Relaxed point defects in Cd2CuGaSe4 (Pmn21)

Each is one defect in a periodic cell, named by the atoms that it adds and removes. Nearby atoms may have rearranged, and its site needn't be the most stable one. Unless it was free, the lattice is the bulk crystal's, which may come from another functional.

One Cu vacancy (Cd16Cu7Ga8Se32), relaxed in r2SCAN:
63
Lattice="8.2098 7.205 -6.8046 8.2098 -7.205 -6.8046 -8.2098 -7.205 -6.8046" pbc="T T T"
Se 6.143 -5.878 -17.706
Cd 6.113 -8.411 -17.021
Se 8.21 -4.562 -14.704
Se 4.092 -4.678 -14.618
Se 2.067 -8.511 -14.34
Se 6.148 -8.488 -14.342
Se 2.059 -1.289 -14.335
Se 6.157 -1.31 -14.346
Se 10.263 -1.31 -14.346
Se 14.361 -1.289 -14.335
Cu 4.106 -2.462 -13.658
Cu 12.314 -2.462 -13.658
Cu 4.119 -9.66 -13.626
Ga 0 -9.589 -13.577
Cd 2.04 -5.956 -13.581
Cd 6.236 -5.898 -13.63
Ga 8.21 -2.448 -13.61
Se 0 -9.881 -11.211
Se 4.113 -9.812 -11.202
Se 4.104 -2.616 -11.224
Se 12.316 -2.616 -11.224
Se 0 -2.521 -11.189
Se 8.21 -2.54 -11.182
Se 6.171 -5.901 -10.951
Se -2.039 -5.929 -10.923
Se 2.039 -5.929 -10.923
Se 2.067 1.327 -10.901
Se 6.205 1.299 -10.943
Se 10.215 1.299 -10.943
Cd -1.998 -8.525 -10.22
Cd 1.998 -8.525 -10.22
Cd 6.131 -8.454 -10.189
Ga 4.104 -4.824 -10.225
Cu 8.21 -4.751 -10.211
Cu 0 -4.743 -10.242
Cd 6.128 -1.258 -10.192
Cd 10.292 -1.258 -10.192
Cd 2.097 -1.206 -10.216
Ga 4.12 2.356 -10.248
Ga 12.3 2.356 -10.248
Cu 8.21 2.479 -10.22
Se -4.108 -4.667 -7.804
Se 4.108 -4.667 -7.804
Se 0 -4.598 -7.813
Se 8.21 -4.604 -7.794
Se 4.117 2.527 -7.814
Se 8.21 2.603 -7.795
Se 2.062 -1.283 -7.538
Se 6.143 -1.306 -7.536
Cd -2.034 -5.961 -6.801
Cd 2.034 -5.961 -6.801
Cu 4.091 -2.455 -6.821
Ga 0 -2.379 -6.833
Cd 6.17 1.249 -6.777
Cd 1.974 1.307 -6.826
Ga 8.21 4.819 -6.806
Cd -6.175 -5.932 -6.718
Cd 6.175 -5.932 -6.718
Se 4.097 -2.607 -4.397
Se 0 -2.525 -4.404
Se 2.039 1.304 -4.147
Cd 2.079 -1.249 -3.385
Ga 4.106 2.381 -3.42
